Relaxed structures: P4/mmm Ba2Nb5O9(001) on Fm-3m Cu(111)

5 cells of Ba2Nb5O9(001) on 15 of Cu(111), with [2-10] along [3-41]; the film is strained by −0.5% and −4.3% in the plane and +1.8% along its normal. The learned potential PET-MAD placed the film on the substrate, for up to three pairs of terminations. DFT then relaxed up to 6 Å on each side of the interface, with the rest of the substrate held and the rest of the film rigid, and the same atoms of each slab alone.

The interface (10 Ba, 90 Cu, 25 Nb and 45 O atoms), relaxed in r2SCAN+rVV10:
170
Lattice="-2.5239 8.7432 0 -8.8338 -2.1858 0 0 0 38.4" pbc="T T F"
Cu -7.571 -1.462 7.685
Cu -8.833 0.724 7.685
Cu -6.309 0.724 7.685
Cu -3.785 0.724 7.685
Cu -1.261 0.724 7.685
Cu -10.095 2.909 7.685
Cu -7.571 2.909 7.685
Cu -5.047 2.909 7.685
Cu -2.523 2.909 7.685
Cu -8.833 5.095 7.685
Cu -6.309 5.095 7.685
Cu -3.785 5.095 7.685
Cu -7.571 7.281 7.685
Cu -5.047 7.281 7.685
Cu -2.523 7.281 7.685
Cu -8.834 -0.734 9.713
Cu -6.31 -0.734 9.713
Cu -3.786 -0.734 9.713
Cu -7.572 1.452 9.713
Cu -5.048 1.452 9.713
Cu -2.524 1.452 9.713
Cu -8.834 3.638 9.713
Cu -6.31 3.638 9.713
Cu -3.786 3.638 9.713
Cu -1.262 3.638 9.713
Cu -10.096 5.823 9.713
Cu -7.572 5.824 9.713
Cu -5.048 5.824 9.713
Cu -2.524 5.824 9.713
Cu -3.786 8.009 9.713
Cu -8.829 -2.184 11.745
Cu -7.567 0.002 11.745
Cu -5.043 0.002 11.745
Cu -2.519 0.002 11.745
Cu -8.829 2.188 11.745
Cu -6.305 2.188 11.745
Cu -3.781 2.188 11.745
Cu -1.257 2.188 11.745
Cu -10.091 4.374 11.745
Cu -7.567 4.374 11.745
Cu -5.043 4.374 11.745
Cu -2.519 4.374 11.745
Cu -8.829 6.559 11.745
Cu -6.305 6.559 11.745
Cu -3.781 6.559 11.745
Cu -7.562 -1.455 13.788
Cu -8.831 0.728 13.788
Cu -6.3 0.726 13.79
Cu -3.78 0.725 13.789
Cu -1.249 0.726 13.802
Cu -10.091 2.923 13.781
Cu -7.568 2.916 13.787
Cu -5.046 2.918 13.782
Cu -2.518 2.913 13.786
Cu -8.823 5.112 13.808
Cu -6.304 5.114 13.804
Cu -3.781 5.106 13.799
Cu -7.561 7.286 13.814
Cu -5.033 7.293 13.796
Cu -2.515 7.295 13.816
Cu -8.813 -0.735 15.833
Cu -6.303 -0.739 15.838
Cu -3.755 -0.738 15.842
Cu -7.56 1.444 15.806
Cu -2.52 1.444 15.813
Cu -5.036 1.46 15.824
Cu -8.819 3.645 15.818
Cu -6.3 3.647 15.813
Cu -3.77 3.632 15.812
Cu -1.256 3.653 15.815
Cu -5.031 5.849 15.845
Cu -2.508 5.822 15.837
Cu -10.074 5.85 15.859
Cu -7.553 5.831 15.896
Cu -3.769 8.015 15.882
Cu -5.026 -0.027 17.819
Cu -8.804 2.168 17.835
Cu -6.303 2.174 17.835
Cu -1.261 2.17 17.8
Cu -10.061 4.383 17.836
Cu -5.016 4.371 17.809
Cu -8.814 -2.18 17.938
Cu -7.555 0.009 17.869
Cu -2.52 0.012 17.91
Cu -3.774 2.181 17.863
Cu -7.544 4.338 17.888
Cu -2.5 4.349 17.878
Cu -3.737 6.534 17.919
Cu -6.263 6.547 17.965
Cu -8.81 6.557 17.973
Nb -4.788 -0.756 20.417
Nb -1.748 1.86 20.425
Nb -4.535 4.911 20.427
Nb -10.333 5.343 20.428
O -0.358 0.327 20.494
O -3.25 0.532 20.493
O -6.177 0.764 20.52
O -9.069 0.982 20.513
Nb -7.56 2.295 20.458
O -3.137 3.39 20.502
O -6.05 3.605 20.513
O -8.943 3.824 20.519
O -3.037 6.242 20.492
O -5.932 6.442 20.487
O -8.819 6.662 20.48
Nb -0.361 0.322 22.549
Nb -5.924 6.449 22.546
O -7.685 -0.549 22.644
Nb -3.264 0.547 22.558
Nb -6.17 0.765 22.566
Nb -9.072 0.983 22.569
O -4.655 2.075 22.644
Nb -3.142 3.386 22.554
Nb -6.045 3.605 22.569
Nb -8.949 3.823 22.566
O -1.63 4.698 22.646
O -7.434 5.136 22.645
Nb -3.023 6.225 22.557
Nb -8.822 6.665 22.553
O -4.405 7.758 22.638
Nb -4.782 -0.769 24.614
Nb -1.755 1.855 24.617
Nb -7.559 2.293 24.621
Nb -4.531 4.917 24.618
Nb -10.338 5.355 24.615
O -0.366 0.326 24.721
O -3.268 0.543 24.723
O -6.169 0.763 24.733
O -9.074 0.98 24.732
O -3.143 3.387 24.726
O -6.046 3.607 24.731
O -8.949 3.825 24.733
O -3.018 6.229 24.722
O -5.918 6.448 24.718
O -8.821 6.665 24.718
Ba -7.683 -0.547 26.663
Ba -4.654 2.076 26.663
Ba -1.625 4.699 26.663
Ba -7.431 5.136 26.663
Ba -4.402 7.759 26.663
O -4.787 -0.768 26.804
O -1.758 1.855 26.804
O -7.563 2.292 26.804
O -4.534 4.915 26.804
O -10.339 5.352 26.804
Nb -4.783 -0.767 28.801
O -0.366 0.326 28.825
O -3.271 0.544 28.819
O -6.171 0.763 28.825
O -9.076 0.981 28.819
Nb -1.755 1.856 28.801
Nb -7.56 2.293 28.801
O -3.143 3.386 28.825
O -6.047 3.604 28.819
O -8.948 3.823 28.825
Nb -4.531 4.916 28.801
Nb -10.336 5.353 28.801
O -3.018 6.227 28.819
O -5.919 6.446 28.825
O -8.823 6.664 28.819
Ba -7.678 -0.546 30.742
Ba -4.65 2.077 30.742
Ba -1.621 4.699 30.742
Ba -7.426 5.137 30.742
Ba -4.397 7.76 30.742
O -4.789 -0.771 30.816
O -1.76 1.852 30.816
O -7.566 2.289 30.816
O -4.537 4.912 30.816
O -10.342 5.349 30.816

The strained slab of P4/mmm Ba2Nb5O9(001) alone (10 Ba, 25 Nb and 45 O atoms), relaxed in r2SCAN+rVV10:
80
Lattice="-2.5239 8.7432 0 -8.8338 -2.1858 0 0 0 24" pbc="T T F"
O -3.268 0.544 6.849
O -9.072 0.981 6.849
O -6.043 3.603 6.849
O -3.015 6.227 6.849
O -8.82 6.664 6.849
Nb -4.782 -0.768 6.944
O -0.365 0.325 6.86
O -6.17 0.762 6.86
Nb -1.753 1.855 6.944
Nb -7.558 2.292 6.944
O -3.142 3.385 6.86
O -8.947 3.822 6.86
Nb -4.529 4.915 6.944
Nb -10.335 5.352 6.944
O -5.917 6.446 6.86
Nb -0.365 0.325 8.917
Nb -3.268 0.544 8.926
Nb -6.17 0.762 8.917
Nb -9.072 0.981 8.926
Nb -3.141 3.385 8.917
Nb -6.044 3.604 8.926
Nb -8.947 3.822 8.917
Nb -3.015 6.227 8.926
Nb -5.918 6.445 8.917
Nb -8.82 6.664 8.926
O -7.685 -0.549 9.036
O -4.656 2.074 9.036
O -1.627 4.697 9.036
O -7.432 5.134 9.036
O -4.403 7.757 9.036
Nb -4.782 -0.768 11.009
Nb -1.754 1.855 11.009
Nb -7.559 2.292 11.009
Nb -4.53 4.915 11.009
Nb -10.335 5.352 11.009
O -0.365 0.325 11.088
O -3.268 0.543 11.086
O -6.17 0.762 11.088
O -9.073 0.98 11.086
O -3.141 3.386 11.088
O -6.044 3.603 11.086
O -8.946 3.823 11.088
O -3.015 6.226 11.086
O -5.918 6.446 11.088
O -8.82 6.664 11.086
Ba -7.682 -0.549 13.028
Ba -4.653 2.074 13.028
Ba -1.625 4.697 13.028
Ba -7.43 5.134 13.028
Ba -4.401 7.757 13.028
O -4.786 -0.77 13.169
O -1.757 1.853 13.169
O -7.562 2.291 13.169
O -4.533 4.913 13.169
O -10.338 5.351 13.169
Nb -4.782 -0.769 15.166
O -0.365 0.324 15.19
O -3.27 0.542 15.184
O -6.17 0.761 15.19
O -9.075 0.979 15.184
Nb -1.754 1.854 15.166
Nb -7.559 2.291 15.166
O -3.142 3.384 15.19
O -6.046 3.602 15.184
O -8.947 3.821 15.19
Nb -4.53 4.914 15.166
Nb -10.335 5.351 15.166
O -3.017 6.225 15.184
O -5.918 6.444 15.19
O -8.822 6.662 15.184
Ba -7.677 -0.548 17.107
Ba -4.649 2.075 17.107
Ba -1.62 4.698 17.107
Ba -7.425 5.135 17.107
Ba -4.396 7.758 17.107
O -4.788 -0.773 17.18
O -1.76 1.85 17.18
O -7.565 2.287 17.18
O -4.536 4.91 17.18
O -10.341 5.347 17.18

The interface (10 Ba, 90 Cu, 25 Nb and 45 O atoms), relaxed in r2SCAN+rVV10:
170
Lattice="-2.5239 8.7432 0 -8.8338 -2.1858 0 0 0 38.4" pbc="T T F"
Cu -7.571 -1.462 7.319
Cu -8.833 0.724 7.319
Cu -6.309 0.724 7.319
Cu -3.785 0.724 7.319
Cu -1.261 0.724 7.319
Cu -10.095 2.909 7.319
Cu -7.571 2.909 7.319
Cu -5.047 2.909 7.319
Cu -2.523 2.909 7.319
Cu -8.833 5.095 7.319
Cu -6.309 5.095 7.319
Cu -3.785 5.095 7.319
Cu -7.571 7.281 7.319
Cu -5.047 7.281 7.319
Cu -2.523 7.281 7.319
Cu -8.834 -0.734 9.347
Cu -6.31 -0.734 9.347
Cu -3.786 -0.734 9.347
Cu -7.572 1.452 9.347
Cu -5.048 1.452 9.347
Cu -2.524 1.452 9.347
Cu -8.834 3.638 9.347
Cu -6.31 3.638 9.347
Cu -3.786 3.638 9.347
Cu -1.262 3.638 9.347
Cu -10.096 5.823 9.347
Cu -7.572 5.824 9.347
Cu -5.048 5.824 9.347
Cu -2.524 5.824 9.347
Cu -3.786 8.009 9.347
Cu -8.829 -2.184 11.379
Cu -7.567 0.002 11.379
Cu -5.043 0.002 11.379
Cu -2.519 0.002 11.379
Cu -8.829 2.188 11.379
Cu -6.305 2.188 11.379
Cu -3.781 2.188 11.379
Cu -1.257 2.188 11.379
Cu -10.091 4.374 11.379
Cu -7.567 4.374 11.379
Cu -5.043 4.374 11.379
Cu -2.519 4.374 11.379
Cu -8.829 6.559 11.379
Cu -6.305 6.559 11.379
Cu -3.781 6.559 11.379
Cu -7.568 -1.452 13.425
Cu -8.83 0.734 13.422
Cu -6.307 0.731 13.428
Cu -3.781 0.734 13.424
Cu -1.26 0.732 13.428
Cu -10.094 2.92 13.425
Cu -7.568 2.918 13.425
Cu -5.046 2.919 13.423
Cu -2.521 2.917 13.428
Cu -8.83 5.104 13.424
Cu -6.307 5.106 13.428
Cu -3.782 5.104 13.423
Cu -7.569 7.292 13.427
Cu -5.045 7.29 13.425
Cu -2.522 7.294 13.428
Cu -8.823 -0.721 15.454
Cu -6.298 -0.736 15.472
Cu -3.769 -0.719 15.458
Cu -7.56 1.457 15.465
Cu -5.037 1.458 15.456
Cu -2.51 1.454 15.472
Cu -8.82 3.639 15.459
Cu -6.296 3.646 15.463
Cu -3.777 3.643 15.46
Cu -1.248 3.643 15.46
Cu -10.075 5.831 15.461
Cu -7.568 5.832 15.463
Cu -5.028 5.825 15.462
Cu -2.516 5.836 15.461
Cu -3.783 8.011 15.47
Cu -7.549 -0.009 17.509
Cu -5.02 -0.006 17.497
Cu -8.807 2.181 17.519
Cu -6.285 2.182 17.506
Cu -3.769 2.181 17.5
Cu -1.238 2.181 17.519
Cu -10.071 4.368 17.498
Cu -7.543 4.372 17.502
Cu -5.02 4.37 17.531
Cu -2.494 4.37 17.485
Cu -11.33 6.553 17.465
Cu -6.286 6.555 17.465
Cu -3.762 6.557 17.543
Cu -2.499 0.002 17.559
Cu -8.808 6.551 17.576
Ba -0.279 0.329 20.61
Ba -6.09 0.767 20.607
Ba -3.057 3.381 20.593
Ba -8.863 3.833 20.609
Ba -5.839 6.454 20.609
O -3.182 0.549 20.88
O -8.992 0.987 20.88
O -5.958 3.615 20.88
O -2.941 6.238 20.881
O -8.741 6.671 20.878
O -4.7 -0.76 22.831
O -7.602 -0.541 22.807
Nb -3.185 0.552 22.769
Nb -8.991 0.99 22.767
O -1.671 1.863 22.834
O -4.573 2.082 22.806
O -7.476 2.301 22.83
Nb -5.96 3.612 22.767
O -1.545 4.705 22.805
O -4.448 4.924 22.837
O -7.35 5.143 22.806
O -10.253 5.361 22.831
Nb -2.934 6.233 22.767
Nb -8.738 6.672 22.768
O -4.322 7.765 22.811
Ba -0.283 0.333 24.846
O -3.187 0.553 24.829
Ba -6.088 0.771 24.848
O -8.991 0.991 24.829
Ba -3.059 3.394 24.849
O -5.963 3.612 24.829
Ba -8.864 3.831 24.848
O -2.933 6.236 24.83
Ba -5.835 6.454 24.847
O -8.739 6.673 24.828
O -4.701 -0.758 26.875
O -7.602 -0.54 26.881
O -1.672 1.865 26.875
O -4.573 2.083 26.881
O -7.477 2.302 26.875
O -1.545 4.706 26.881
O -4.449 4.925 26.875
O -7.35 5.143 26.881
O -10.254 5.362 26.875
O -4.321 7.766 26.881
Nb -3.185 0.552 26.967
Nb -8.99 0.989 26.967
Nb -5.962 3.612 26.967
Nb -2.933 6.235 26.967
Nb -8.738 6.672 26.967
O -0.281 0.332 28.92
O -6.086 0.769 28.92
O -3.057 3.392 28.92
O -8.863 3.829 28.92
O -5.834 6.452 28.92
Nb -4.698 -0.759 29.05
Nb -7.596 -0.546 29.062
Nb -1.669 1.864 29.05
Nb -4.567 2.077 29.062
Nb -7.474 2.301 29.05
Nb -1.539 4.7 29.062
Nb -4.445 4.924 29.05
Nb -7.344 5.137 29.062
Nb -10.251 5.361 29.05
Nb -4.315 7.76 29.062
Nb -3.183 0.558 31.024
Nb -8.988 0.996 31.024
Nb -5.959 3.619 31.024
Nb -2.93 6.242 31.024
Nb -8.735 6.679 31.024
O -4.698 -0.756 31.149
O -7.6 -0.537 31.127
O -1.669 1.867 31.149
O -4.571 2.086 31.127
O -7.474 2.304 31.149
O -1.542 4.709 31.127
O -4.446 4.927 31.149
O -7.348 5.146 31.127
O -10.251 5.364 31.149
O -4.319 7.769 31.127

The strained slab of P4/mmm Ba2Nb5O9(001) alone (10 Ba, 25 Nb and 45 O atoms), relaxed in r2SCAN+rVV10:
80
Lattice="-2.5239 8.7432 0 -8.8338 -2.1858 0 0 0 24" pbc="T T F"
Ba -0.284 0.335 6.854
O -3.19 0.552 6.86
Ba -6.09 0.773 6.854
O -8.994 0.991 6.86
Ba -3.061 3.396 6.854
O -5.966 3.612 6.86
Ba -8.866 3.832 6.854
O -2.937 6.236 6.86
Ba -5.838 6.457 6.854
O -8.742 6.673 6.86
O -4.703 -0.758 8.825
O -7.605 -0.539 8.816
Nb -3.188 0.553 8.836
Nb -8.993 0.991 8.836
O -1.674 1.865 8.824
O -4.577 2.084 8.816
O -7.479 2.302 8.825
Nb -5.965 3.614 8.836
O -1.548 4.707 8.816
O -4.451 4.925 8.824
O -7.353 5.144 8.816
O -10.256 5.362 8.825
Nb -2.936 6.237 8.836
Nb -8.741 6.674 8.836
O -4.324 7.767 8.816
O -3.189 0.553 10.842
O -8.994 0.99 10.842
O -5.965 3.614 10.842
O -2.937 6.236 10.842
O -8.742 6.673 10.842
Ba -0.286 0.335 10.975
Ba -6.091 0.772 10.975
Ba -3.062 3.395 10.975
Ba -8.867 3.832 10.975
Ba -5.838 6.455 10.975
O -4.704 -0.758 12.911
O -7.605 -0.539 12.916
O -1.675 1.865 12.911
O -4.576 2.084 12.916
O -7.48 2.303 12.911
O -1.547 4.707 12.916
O -4.451 4.926 12.911
O -7.352 5.144 12.916
O -10.257 5.363 12.911
O -4.324 7.767 12.916
Nb -3.188 0.553 13.003
Nb -8.993 0.99 13.003
Nb -5.964 3.613 13.003
Nb -2.936 6.236 13.003
Nb -8.741 6.673 13.003
O -0.284 0.333 14.956
O -6.089 0.77 14.956
O -3.06 3.393 14.956
O -8.865 3.83 14.956
O -5.837 6.453 14.956
Nb -4.701 -0.758 15.086
Nb -7.599 -0.545 15.098
Nb -1.672 1.865 15.086
Nb -4.57 2.078 15.098
Nb -7.477 2.302 15.086
Nb -1.542 4.701 15.098
Nb -4.448 4.925 15.086
Nb -7.347 5.138 15.098
Nb -10.253 5.362 15.086
Nb -4.318 7.761 15.098
Nb -3.185 0.559 17.061
Nb -8.99 0.996 17.061
Nb -5.962 3.619 17.061
Nb -2.933 6.242 17.061
Nb -8.738 6.679 17.061
O -4.701 -0.755 17.186
O -7.603 -0.537 17.163
O -1.672 1.868 17.186
O -4.574 2.086 17.163
O -7.477 2.305 17.186
O -1.545 4.709 17.163
O -4.449 4.928 17.186
O -7.35 5.146 17.163
O -10.254 5.365 17.186
O -4.322 7.769 17.163
